Relaxed structures from a DFT study of interstitial H in amorphous In2O3

They can include metastable forms and reference structures, such as a clean host or a free molecule. Learned potentials proposed many of the starting structures, and made any amorphous part.

A periodic cell (1 H, 72 In and 108 O atoms, charge -1), relaxed in r2SCAN:
181
Lattice="13.4364 0 0 0 13.4364 0 0 0 13.4364" pbc="T T T"
O 12.641 12.011 0.103
O 2.074 3.8 0.157
O 11.361 4.004 0.232
O 12.434 1.617 0.4
In 2.237 9.258 0.387
In 7.377 9.744 0.363
O 8.504 2.155 0.454
In 6.783 3.409 0.618
H 9.22 5.418 0.634
O 11.214 7.215 0.592
O 0.192 9.488 0.617
In 0.032 3.599 0.837
O 6.79 5.485 0.766
O 1.896 7.22 0.829
O 5.866 8.254 1.015
O 5.672 10.992 1.069
O 9.312 12.989 1.088
O 10.681 10.429 1.323
In 13.244 7.347 1.37
In 2.693 13.252 1.376
O 6.659 0.548 1.667
In 3.714 3.912 1.662
In 10.696 5.359 1.697
In 10.043 8.515 1.882
O 4.287 5.88 2.126
In 12.718 10.759 2.053
O 3.217 1.856 2.234
O 8.051 10.367 2.233
O 5.67 3.233 2.349
O 2.938 9.596 2.292
In 8.677 1.209 2.364
In 6.284 6.574 2.378
O 1.003 0.186 2.46
In 12.397 0.882 2.47
In 4.93 9.568 2.578
In 6.621 12.129 2.61
O 13.348 2.824 2.761
O 12.502 5.809 2.759
O 12.012 8.698 2.783
O 10.591 1.856 2.887
O 1.914 4.568 2.864
O 8.527 7.536 2.939
In 9.782 11.62 2.906
O 4.255 12.843 2.948
O 11.755 12.405 3.046
In 5.138 1.396 3.196
In 2.671 6.462 3.206
O 9.676 4.74 3.321
O 1.043 7.725 3.424
In 1.643 1.846 3.666
O 8.382 12.916 3.679
O 0.506 11.013 3.779
O 5.689 8.048 3.854
O 7.907 2.252 4.038
O 6.098 10.734 4.044
In 0.138 4.522 4.114
In 7.664 9.182 4.127
In 1.83 9.524 4.13
O 6.81 5.606 4.223
O 9.648 9.953 4.242
In 10.166 3.124 4.531
In 12.516 7.581 4.467
In 8.905 6.194 4.681
O 5.959 0.199 4.928
O 0.038 0.932 4.861
O 3.606 10.184 4.91
O 4.702 2.674 4.958
In 6.722 3.679 5.047
In 4.554 12.001 5.014
In 13.092 12.365 5.119
O 1.608 3.198 5.321
O 3.347 6.138 5.253
In 7.983 0.589 5.435
O 10.797 6.79 5.366
O 12.038 3.745 5.509
O 0.1 6.065 5.58
In 5.606 6.747 5.624
O 8.788 4.317 5.846
O 7.831 7.844 5.796
O 11.131 12.162 5.763
O 12.664 9.223 5.864
In 10.835 10.125 5.875
O 9.813 1.579 6.026
In 3.45 4.118 6.143
O 1.875 8.678 6.156
O 3.503 13.289 6.353
In 13.309 2.297 6.453
O 5.552 4.803 6.534
In 5.07 1.23 6.631
In 3.865 9.37 6.839
O 6.961 2.292 6.88
In 1.625 6.719 6.877
O 8.387 12.656 6.923
In 11.695 5.679 6.969
O 5.166 11.089 7.03
O 0.238 11.919 7.147
O 4.972 7.736 7.327
In 10.432 13.358 7.314
In 0.626 9.895 7.399
In 9.081 2.969 7.466
O 9.836 9.979 7.629
In 8.767 8.225 7.713
O 12.195 1.083 7.76
O 4.09 2.706 7.767
O 2.579 5.184 7.911
In 6.97 11.579 7.98
O 0.858 2.805 8.204
O 10.475 6.973 8.154
O 2.629 10.446 8.222
In 3.63 12.288 8.245
O 10.784 4.1 8.253
O 13.339 6.158 8.284
In 5.97 3.825 8.353
O 7.77 6.627 8.529
O 5.523 13.337 8.544
O 2.018 7.931 8.774
O 7.088 9.481 8.767
O 9.683 1.404 8.903
O 8.081 4.007 9.005
O 12.861 9.476 9.043
In 13.306 13.073 8.961
O 2.022 0.004 9.081
In 2.623 2.02 9.084
In 6.116 7.526 9.222
O 11.112 12.271 9.162
In 9.454 5.638 9.335
In 0.839 4.533 9.376
In 10.955 10.171 9.417
O 5.166 5.413 9.498
In 11.595 2.521 9.576
In 3.285 6.332 9.638
O 8.049 11.957 9.735
In 0.184 7.68 9.902
O 6.006 2.743 10.203
O 4.398 8.096 10.196
In 2.896 9.546 10.203
O 9.463 8.909 10.253
In 9.535 13.29 10.308
O 12.913 1.14 10.434
In 5.783 0.641 10.497
O 2.486 3.56 10.489
O 3.815 11.464 10.508
O 12.653 4.074 10.571
In 8.174 2.834 10.731
O 1.472 6.116 10.723
In 7.852 10.146 10.693
O 3.727 1.071 10.822
O 0.475 12.121 10.974
O 10.194 2.954 11.198
O 7.868 0.846 11.281
O 12.223 7.299 11.349
In 2.439 12.857 11.316
O 9.809 6.039 11.386
O 6.648 6.779 11.421
O 1.22 9.115 11.368
In 5.479 4.678 11.469
O 11.265 10.247 11.683
In 11.797 5.31 11.958
In 10.484 8.187 11.981
O 6.286 9.697 11.95
O 10.667 0.147 12.061
O 7.422 4.151 12.124
O 3.951 6.039 12.073
In 13.286 10.462 12.115
In 2.989 2.488 12.22
In 13.054 0.295 12.316
O 5.748 12.996 12.292
In 5.129 7.81 12.41
O 3.711 9.323 12.473
In 4.776 11.179 12.549
O 8.441 11.306 12.546
In 1.977 5.8 12.732
O 1.758 0.837 12.825
In 8.146 6.168 12.753
In 10.472 2.147 13.089
O 4.777 3.322 13.065
In 10.469 11.743 13.138
In 7.617 13.315 13.18
O 8.832 8.258 13.334
O 2.836 11.803 13.317
O 13.419 5.526 13.38

A periodic cell (1 H, 72 In and 108 O atoms, charge -1), relaxed in HSE06:
181
Lattice="13.4364 0 0 0 13.4364 0 0 0 13.4364" pbc="T T T"
O 12.625 12.021 0.088
O 2.062 3.795 0.168
O 11.335 3.99 0.21
O 12.398 1.608 0.388
In 2.243 9.198 0.434
In 7.385 9.732 0.356
O 8.499 2.162 0.466
In 6.771 3.408 0.609
H 9.238 5.465 0.636
O 11.232 7.211 0.588
O 0.225 9.523 0.628
In 0.005 3.569 0.807
O 6.848 5.465 0.818
O 1.837 7.195 0.798
O 5.873 8.235 1.008
O 5.684 10.977 1.066
O 9.308 12.982 1.079
O 10.688 10.423 1.328
In 13.233 7.33 1.376
In 2.728 13.264 1.437
O 6.669 0.521 1.661
In 3.695 3.899 1.658
In 10.708 5.341 1.686
In 10.068 8.503 1.857
O 4.251 5.869 2.133
In 12.716 10.756 2.06
O 8.052 10.353 2.224
O 3.219 1.849 2.267
O 5.637 3.206 2.305
O 2.974 9.581 2.309
O 1.002 0.209 2.441
In 12.387 0.87 2.447
In 8.67 1.2 2.362
In 6.239 6.542 2.384
In 4.965 9.548 2.555
In 6.624 12.114 2.603
O 13.331 2.821 2.738
O 12.514 5.794 2.739
O 12.031 8.68 2.777
O 10.581 1.815 2.917
O 1.92 4.54 2.9
In 9.779 11.617 2.89
O 8.592 7.547 2.955
O 11.753 12.398 3.027
O 4.278 12.859 2.978
In 5.162 1.403 3.221
O 9.719 4.723 3.322
In 2.668 6.414 3.277
O 1.079 7.722 3.435
In 1.623 1.869 3.655
O 8.38 12.905 3.668
O 5.713 8.034 3.843
O 0.505 11.004 3.786
O 7.868 2.231 4.031
O 6.095 10.715 4.027
In 0.121 4.514 4.109
In 7.69 9.168 4.113
In 1.845 9.527 4.132
O 6.82 5.597 4.226
O 9.633 10.001 4.267
In 10.184 3.11 4.534
In 12.53 7.588 4.476
In 8.929 6.18 4.658
O 0.088 0.918 4.879
O 5.969 0.2 4.954
O 4.734 2.686 4.973
O 3.576 10.225 4.951
In 4.581 12.001 5.033
In 6.745 3.678 5.082
In 13.123 12.365 5.134
O 1.619 3.197 5.319
O 3.381 6.122 5.27
O 10.825 6.746 5.348
In 7.992 0.573 5.421
O 12.058 3.719 5.499
O 0.114 6.064 5.565
In 5.635 6.746 5.629
O 8.798 4.301 5.83
O 7.85 7.829 5.784
O 11.171 12.173 5.781
O 12.649 9.23 5.855
In 10.835 10.152 5.878
O 9.795 1.581 6.023
In 3.461 4.118 6.152
O 1.87 8.672 6.167
O 3.541 13.289 6.375
In 13.336 2.292 6.451
In 5.083 1.241 6.641
O 5.569 4.814 6.551
In 3.862 9.387 6.845
O 6.958 2.306 6.902
In 1.605 6.719 6.891
O 8.393 12.663 6.925
In 11.685 5.674 6.974
O 5.18 11.094 7.044
O 0.256 11.909 7.158
O 4.995 7.771 7.301
In 10.444 13.372 7.306
In 0.621 9.889 7.395
In 9.069 2.967 7.465
O 9.855 9.944 7.625
O 12.214 1.08 7.74
In 8.756 8.223 7.703
O 4.094 2.712 7.77
O 2.578 5.2 7.908
In 6.973 11.603 7.993
O 10.434 6.944 8.127
O 0.874 2.812 8.195
O 10.768 4.096 8.238
O 2.638 10.447 8.227
O 13.33 6.15 8.274
In 3.631 12.294 8.253
In 5.96 3.842 8.369
O 7.753 6.668 8.578
O 5.521 13.333 8.572
O 2.006 7.926 8.781
O 7.089 9.5 8.779
O 9.7 1.397 8.878
O 8.079 4.011 9.003
O 12.842 9.449 9.012
In 13.31 13.083 8.957
O 2.028 0.022 9.081
In 2.629 2.028 9.081
O 11.106 12.268 9.15
In 6.089 7.567 9.209
In 9.432 5.641 9.332
In 0.824 4.529 9.37
In 10.96 10.181 9.412
O 5.146 5.429 9.512
In 11.57 2.521 9.564
In 3.268 6.342 9.64
O 8.067 11.959 9.736
In 0.177 7.682 9.903
O 6.006 2.757 10.201
O 4.378 8.113 10.198
In 2.876 9.563 10.204
O 9.472 8.947 10.267
In 9.534 13.308 10.293
O 12.844 1.117 10.421
In 5.781 0.662 10.505
O 2.457 3.553 10.483
O 12.624 4.073 10.539
O 3.783 11.466 10.531
In 8.146 2.857 10.741
O 1.462 6.106 10.712
In 7.85 10.161 10.696
O 3.734 1.087 10.829
O 0.488 12.133 10.981
O 10.165 2.934 11.184
O 7.867 0.865 11.275
O 12.198 7.268 11.314
O 1.199 9.127 11.341
In 2.442 12.888 11.331
O 9.787 6.029 11.377
In 5.466 4.723 11.483
O 6.616 6.774 11.464
O 11.293 10.232 11.691
In 11.779 5.293 11.941
In 10.488 8.186 11.959
O 6.284 9.706 11.953
O 10.627 0.134 12.059
O 7.398 4.165 12.133
O 3.923 6.068 12.084
In 13.302 10.481 12.126
In 2.973 2.505 12.207
In 13.047 0.301 12.302
O 5.787 12.977 12.265
In 5.107 7.84 12.402
O 3.693 9.351 12.513
In 4.776 11.197 12.557
O 8.449 11.289 12.553
In 1.952 5.776 12.717
O 1.7 0.891 12.757
In 8.139 6.178 12.763
O 4.755 3.353 13.045
In 10.446 2.135 13.066
In 10.472 11.731 13.132
In 7.634 13.305 13.166
O 8.849 8.258 13.322
O 2.904 11.928 13.326
O 13.401 5.479 13.35

A periodic cell (72 In and 108 O atoms), relaxed in r2SCAN:
180
Lattice="13.4364 0 0 0 13.4364 0 0 0 13.4364" pbc="T T T"
O 12.618 12.034 0.098
O 2.028 3.791 0.164
O 11.118 4.072 0.262
In 7.36 9.759 0.337
O 12.396 1.69 0.394
O 8.457 2.129 0.438
In 2.196 9.192 0.416
O 0.165 9.47 0.624
In 6.834 3.486 0.66
O 11.043 7.066 0.679
O 1.815 7.152 0.816
In 13.417 3.603 0.857
O 5.96 8.167 0.948
O 7.683 5.41 1.096
O 5.623 10.945 1.088
O 9.303 13.005 1.087
O 10.67 10.431 1.3
In 13.169 7.298 1.403
In 2.675 13.291 1.364
O 6.64 0.543 1.682
In 3.701 3.938 1.668
In 10.626 5.333 1.817
In 10.005 8.542 1.906
O 4.425 5.902 1.979
In 12.698 10.766 2.043
O 3.218 1.878 2.24
O 8.037 10.366 2.214
O 5.68 3.28 2.337
In 6.441 6.553 2.343
O 0.981 0.21 2.449
In 8.666 1.217 2.376
O 3 9.133 2.35
In 12.388 0.914 2.497
In 4.966 9.523 2.575
In 6.596 12.122 2.611
O 13.379 2.852 2.781
O 1.98 4.678 2.839
O 12.481 5.764 2.789
O 11.984 8.673 2.757
O 10.58 1.889 2.894
In 9.771 11.64 2.885
O 4.233 12.857 2.932
In 2.758 6.609 3.015
O 8.534 7.552 2.982
O 11.749 12.416 3.035
In 5.147 1.419 3.181
O 9.578 4.73 3.369
O 0.982 7.682 3.431
In 1.651 1.827 3.685
O 0.535 11.019 3.731
O 8.365 12.916 3.677
O 5.757 8.037 3.816
O 7.875 2.249 4.041
In 0.225 4.57 4.12
In 1.786 9.471 4.14
O 6.082 10.736 4.051
O 6.807 5.616 4.238
In 7.666 9.205 4.159
O 9.659 9.966 4.208
In 12.489 7.583 4.477
In 10.173 3.132 4.57
In 8.87 6.22 4.754
O 5.932 0.209 4.923
O 0.037 0.932 4.865
O 4.693 2.697 4.934
O 3.561 10.207 4.866
In 4.51 12.025 4.986
In 6.716 3.692 5.053
O 3.383 6.18 5.13
In 13.099 12.354 5.106
O 1.612 3.221 5.303
In 7.957 0.589 5.432
O 10.784 6.785 5.378
O 12.045 3.763 5.507
O 0.073 6.076 5.613
In 5.513 6.747 5.559
O 7.855 7.889 5.827
O 12.657 9.263 5.831
O 11.132 12.183 5.752
O 8.776 4.322 5.877
In 10.814 10.15 5.864
O 9.783 1.587 6.032
In 3.44 4.172 6.1
O 1.854 8.692 6.168
O 3.456 13.321 6.323
In 13.298 2.314 6.45
O 5.528 4.824 6.524
In 5.029 1.257 6.608
In 3.842 9.41 6.808
O 6.927 2.307 6.89
In 1.574 6.751 6.902
O 8.372 12.664 6.92
In 11.674 5.672 6.978
O 5.121 11.13 7.003
O 0.222 11.934 7.151
O 4.94 7.767 7.275
In 10.424 13.373 7.304
In 0.598 9.91 7.41
In 9.033 2.961 7.488
O 9.828 10.011 7.621
O 4.061 2.736 7.75
O 12.181 1.107 7.759
In 8.756 8.263 7.753
O 2.562 5.221 7.878
In 6.924 11.616 7.96
O 0.843 2.83 8.205
O 10.454 6.98 8.173
O 2.606 10.468 8.213
In 3.582 12.322 8.215
In 5.926 3.842 8.342
O 10.743 4.107 8.261
O 13.296 6.165 8.313
O 5.471 13.365 8.54
O 7.744 6.675 8.579
O 7.038 9.523 8.749
O 1.956 7.954 8.792
O 9.669 1.416 8.897
O 8.032 4.02 9.024
O 12.821 9.48 9.044
In 13.287 13.109 8.962
O 2.002 0.039 9.085
In 2.614 2.056 9.086
In 6.043 7.561 9.15
O 11.08 12.312 9.168
In 9.417 5.634 9.32
In 0.783 4.537 9.393
In 10.935 10.225 9.408
O 5.115 5.445 9.465
In 11.548 2.534 9.585
In 3.227 6.353 9.644
O 7.973 12.015 9.734
In 0.119 7.689 9.927
O 5.95 2.779 10.224
O 4.354 8.128 10.181
O 9.416 8.968 10.22
In 2.842 9.57 10.189
In 9.485 13.321 10.302
O 12.886 1.172 10.443
In 5.754 0.645 10.499
O 2.472 3.594 10.501
O 3.772 11.472 10.531
O 12.593 4.09 10.598
O 1.403 6.123 10.721
In 7.789 10.194 10.671
O 3.704 1.094 10.837
In 8.1 2.892 10.78
O 0.446 12.146 10.972
O 10.129 2.994 11.202
O 7.823 0.887 11.281
In 2.41 12.876 11.315
In 5.381 4.671 11.423
O 9.74 6.066 11.399
O 6.552 6.766 11.43
O 12.184 7.31 11.425
O 1.183 9.119 11.373
O 11.249 10.268 11.674
In 10.435 8.234 11.923
O 6.241 9.722 11.943
In 11.705 5.306 11.989
O 3.874 6.058 12.037
O 10.632 0.174 12.055
In 13.274 10.486 12.123
In 2.974 2.504 12.236
O 7.332 4.239 12.17
In 13.03 0.326 12.321
O 5.721 13.003 12.306
In 5.063 7.838 12.375
O 3.664 9.335 12.513
O 8.413 11.33 12.536
In 4.728 11.194 12.563
In 1.907 5.752 12.709
In 8.089 6.258 12.689
O 1.737 0.847 12.831
In 10.42 2.152 13.08
O 4.759 3.39 13.093
In 10.444 11.763 13.125
In 7.591 13.352 13.186
O 8.821 8.272 13.29
O 13.332 5.481 13.388
O 2.797 11.798 13.356

A periodic cell (1 H, 72 In and 108 O atoms, charge +1), relaxed in r2SCAN:
181
Lattice="13.4364 0 0 0 13.4364 0 0 0 13.4364" pbc="T T T"
O 12.617 12.012 0.079
O 1.968 3.806 0.224
O 2.771 11.518 0.226
O 11.133 4.051 0.252
O 12.406 1.694 0.385
O 8.434 2.155 0.391
In 7.345 9.677 0.353
O 6.387 7.689 0.5
In 2.265 9.236 0.499
In 6.843 3.549 0.627
O 11.058 7.012 0.606
O 0.206 9.456 0.596
O 1.83 7.147 0.82
In 13.321 3.838 1.034
O 8.025 5.345 1.077
O 9.354 13.037 1.07
O 5.586 10.704 1.242
In 13.155 7.214 1.349
O 10.729 10.452 1.319
In 2.674 13.171 1.489
O 6.676 0.49 1.704
In 3.713 3.907 1.692
In 10.325 5.329 1.661
In 10.074 8.534 1.811
O 4.517 5.849 1.993
In 12.75 10.792 1.997
O 8.087 10.375 2.193
O 3.256 1.825 2.294
O 5.742 3.275 2.325
In 6.537 6.515 2.275
In 12.41 0.916 2.413
In 8.682 1.232 2.353
O 3.056 8.924 2.423
O 0.987 0.178 2.522
O 12.554 5.469 2.507
In 6.683 12.063 2.602
O 12.034 8.581 2.699
O 13.415 2.796 2.846
O 10.601 1.881 2.878
O 2.025 4.692 2.871
In 2.8 6.641 2.889
O 8.614 7.541 2.924
In 9.847 11.664 2.883
In 4.838 9.719 2.992
O 11.817 12.432 3.045
O 4.314 12.788 2.964
In 5.207 1.409 3.169
O 9.71 4.748 3.436
O 0.984 7.602 3.523
In 1.676 1.822 3.728
O 5.852 8.058 3.701
O 0.59 11.029 3.68
O 8.427 12.923 3.668
O 7.937 2.26 4.046
In 0.229 4.593 4.125
In 7.773 9.212 4.098
In 1.779 9.464 4.102
O 6.861 5.61 4.186
O 9.751 9.985 4.202
O 6.252 10.813 4.208
In 12.502 7.667 4.517
In 10.22 3.103 4.57
In 8.902 6.217 4.726
O 3.654 10.267 4.756
O 4.744 2.708 4.931
O 5.992 0.276 4.951
O 0.247 0.907 5.039
In 4.6 12.108 5.045
In 6.77 3.699 5.05
O 3.422 6.237 5.082
In 13.198 12.355 5.125
O 1.639 3.29 5.321
O 10.798 6.833 5.335
In 8.029 0.578 5.42
In 5.634 6.79 5.524
O 12.087 3.759 5.556
O 0.03 6.103 5.693
O 7.825 7.882 5.762
O 12.727 9.33 5.816
O 11.221 12.236 5.772
O 8.838 4.339 5.903
In 10.872 10.216 5.88
O 9.817 1.601 6.051
In 3.503 4.152 6.054
O 1.976 8.83 6.08
O 3.512 13.37 6.356
In 13.421 2.347 6.527
O 5.556 4.866 6.488
In 1.822 6.788 6.504
In 5.102 1.297 6.65
In 3.919 9.461 6.795
O 6.965 2.363 6.911
In 11.562 5.572 6.864
O 5.15 11.161 7.005
O 8.408 12.692 6.951
O 4.875 7.722 7.249
O 0.311 11.882 7.186
In 10.483 13.413 7.319
In 9.04 2.96 7.525
In 0.667 9.837 7.471
O 9.813 10.013 7.582
O 2.488 5.222 7.731
In 8.768 8.249 7.691
O 12.243 1.156 7.8
O 4.127 2.784 7.768
In 6.982 11.608 7.975
O 10.425 6.926 8.113
In 3.602 12.324 8.208
O 1 2.793 8.301
In 5.982 3.919 8.337
O 10.718 4.102 8.306
O 7.699 6.595 8.328
O 2.704 10.419 8.3
O 1.709 7.865 8.463
O 12.976 5.888 8.573
O 5.474 13.354 8.59
O 7.037 9.515 8.702
O 9.712 1.397 8.892
O 12.765 9.443 9.008
In 13.311 13.101 8.958
O 2.047 0.034 9.1
O 8.02 4 9.089
In 6.096 7.551 9.112
In 2.773 2.038 9.151
H 12.274 5.582 9.176
O 11.096 12.325 9.161
In 9.323 5.673 9.322
In 3.221 6.463 9.289
In 10.914 10.245 9.386
In 0.923 4.439 9.528
O 5.075 5.457 9.489
In 11.533 2.511 9.618
O 7.978 11.956 9.783
In 0.148 7.701 9.905
O 4.276 8.121 10.047
O 5.902 2.735 10.21
O 9.411 8.956 10.15
In 2.905 9.643 10.32
In 9.45 13.323 10.295
O 12.936 1.17 10.47
In 5.742 0.592 10.569
O 2.673 3.588 10.638
O 12.608 4.068 10.599
O 1.568 6.156 10.616
In 7.748 10.097 10.691
O 3.803 11.51 10.672
O 3.696 1.086 10.914
In 8.008 2.985 10.916
O 0.447 12.106 10.956
O 6.833 7.295 11.113
O 10.073 3.002 11.223
In 2.376 12.881 11.248
O 7.792 0.914 11.286
O 12.13 7.217 11.261
O 1.16 9.097 11.264
In 4.989 4.372 11.351
O 9.648 6.047 11.412
O 11.256 10.236 11.653
In 10.436 8.19 11.832
O 10.626 0.151 12.031
In 11.639 5.269 11.981
O 6.182 9.828 11.995
O 7.034 4.433 12.138
In 13.277 10.449 12.115
O 3.998 6.009 12.197
In 5.105 7.802 12.188
In 13.004 0.301 12.335
In 2.857 2.377 12.419
O 5.692 12.994 12.421
O 3.655 9.252 12.478
O 8.398 11.316 12.565
In 1.972 5.761 12.669
In 7.91 6.437 12.671
In 4.694 11.179 12.718
O 1.769 0.639 12.919
In 10.436 2.121 13.08
In 10.43 11.722 13.1
O 4.679 3.212 13.163
O 13.368 5.543 13.22
In 7.617 13.334 13.184
O 8.945 8.378 13.272

A periodic cell (1 H, 72 In and 108 O atoms, charge +1), relaxed in HSE06:
181
Lattice="13.4364 0 0 0 13.4364 0 0 0 13.4364" pbc="T T T"
O 12.603 12.022 0.059
O 1.954 3.81 0.217
O 11.136 4.051 0.237
O 2.813 11.499 0.326
O 12.383 1.683 0.373
O 8.46 2.161 0.423
In 7.353 9.659 0.351
O 6.394 7.684 0.508
In 2.279 9.252 0.546
In 6.88 3.549 0.637
O 11.063 6.981 0.627
O 0.234 9.505 0.601
O 1.808 7.163 0.828
In 13.33 3.846 1.038
O 8.014 5.355 1.075
O 9.337 13.014 1.062
O 10.744 10.435 1.315
O 5.602 10.683 1.256
In 13.156 7.198 1.365
In 2.686 13.172 1.522
O 6.691 0.462 1.699
In 3.711 3.902 1.676
In 10.342 5.306 1.665
In 10.097 8.515 1.793
O 4.512 5.84 2.006
In 12.757 10.808 1.995
O 8.1 10.358 2.183
O 3.256 1.826 2.313
O 5.727 3.249 2.273
In 6.528 6.509 2.278
In 12.405 0.91 2.388
In 8.691 1.211 2.356
O 0.983 0.186 2.512
O 12.579 5.443 2.499
O 3.077 8.907 2.451
In 6.703 12.044 2.591
O 12.048 8.55 2.695
O 13.412 2.785 2.836
O 10.602 1.849 2.909
O 2.026 4.693 2.862
In 2.799 6.63 2.903
O 8.65 7.544 2.925
In 9.85 11.65 2.864
In 4.858 9.704 3.004
O 11.809 12.432 3.012
O 4.329 12.813 2.98
In 5.223 1.41 3.167
O 9.717 4.724 3.424
O 1.005 7.613 3.558
In 1.667 1.824 3.719
O 5.882 8.054 3.703
O 0.567 11.013 3.712
O 8.439 12.907 3.659
O 7.91 2.239 4.036
In 0.24 4.585 4.126
In 7.801 9.201 4.089
In 1.796 9.475 4.112
O 6.872 5.604 4.185
O 9.752 10.013 4.219
O 6.27 10.805 4.193
In 12.515 7.671 4.531
In 10.23 3.094 4.573
In 8.921 6.205 4.706
O 3.67 10.277 4.754
O 4.768 2.726 4.925
O 6.001 0.284 4.96
In 4.629 12.11 5.037
O 0.319 0.889 5.078
In 6.79 3.698 5.066
O 3.437 6.244 5.076
In 13.233 12.357 5.163
O 1.652 3.295 5.304
O 10.829 6.773 5.306
In 8.036 0.559 5.401
In 5.648 6.786 5.523
O 12.099 3.742 5.553
O 0.046 6.095 5.687
O 7.865 7.869 5.748
O 12.711 9.313 5.838
O 11.261 12.242 5.793
O 8.839 4.322 5.884
In 10.881 10.236 5.881
O 9.796 1.601 6.048
In 3.513 4.168 6.041
O 1.992 8.847 6.09
O 3.541 13.373 6.341
In 13.435 2.349 6.526
O 5.565 4.871 6.489
In 1.829 6.798 6.487
In 5.101 1.319 6.625
In 3.934 9.479 6.796
O 6.948 2.38 6.928
In 11.568 5.559 6.863
O 8.404 12.696 6.946
O 5.161 11.175 6.992
O 4.924 7.765 7.223
O 0.329 11.861 7.21
In 10.481 13.424 7.311
In 9.022 2.96 7.518
In 0.671 9.819 7.484
O 9.832 9.983 7.573
O 2.522 5.252 7.696
In 8.765 8.247 7.68
O 12.25 1.153 7.786
O 4.12 2.78 7.756
In 6.97 11.637 7.988
O 10.396 6.895 8.085
In 3.594 12.34 8.174
O 0.992 2.832 8.29
In 5.958 3.924 8.342
O 10.701 4.091 8.291
O 2.735 10.426 8.312
O 7.689 6.641 8.376
O 1.682 7.856 8.452
O 12.958 5.878 8.584
O 5.458 13.332 8.621
O 7.02 9.548 8.73
O 9.71 1.397 8.877
O 12.744 9.428 8.993
In 13.295 13.108 8.955
O 2.045 0.054 9.074
In 2.756 2.061 9.132
O 8.006 4.007 9.078
In 6.08 7.588 9.133
O 11.085 12.33 9.146
H 12.251 5.585 9.178
In 9.307 5.67 9.312
In 3.195 6.451 9.291
In 10.913 10.26 9.375
O 5.042 5.444 9.5
In 11.502 2.517 9.616
In 0.873 4.429 9.572
O 7.992 11.98 9.775
In 0.141 7.709 9.907
O 4.247 8.11 10.043
O 5.893 2.749 10.216
O 9.398 9.007 10.156
In 2.911 9.649 10.335
In 9.447 13.346 10.292
O 12.89 1.168 10.463
In 5.723 0.604 10.582
O 2.591 3.566 10.629
O 12.548 4.081 10.605
O 1.552 6.152 10.62
In 7.738 10.148 10.696
O 3.765 11.504 10.743
O 3.687 1.108 10.891
In 7.985 2.983 10.898
O 0.443 12.128 10.953
O 6.774 7.236 11.138
O 10.034 2.966 11.21
O 1.145 9.129 11.226
In 2.365 12.916 11.202
O 7.771 0.921 11.294
O 12.114 7.235 11.259
In 5.014 4.4 11.372
O 9.64 6.056 11.395
O 11.27 10.239 11.65
In 10.42 8.211 11.794
O 10.595 0.141 12.031
In 11.637 5.305 11.999
O 6.185 9.821 12.005
In 13.283 10.464 12.115
O 7.044 4.411 12.155
O 3.981 6.011 12.209
In 5.09 7.799 12.214
In 13 0.305 12.326
In 2.837 2.388 12.402
O 5.702 12.971 12.41
O 3.645 9.241 12.504
O 8.402 11.302 12.567
In 1.965 5.774 12.681
In 7.913 6.439 12.671
In 4.688 11.173 12.744
O 1.773 0.636 12.889
In 10.431 2.125 13.059
O 4.642 3.227 13.136
In 10.43 11.714 13.097
O 13.37 5.546 13.221
In 7.617 13.317 13.176
O 8.959 8.363 13.26
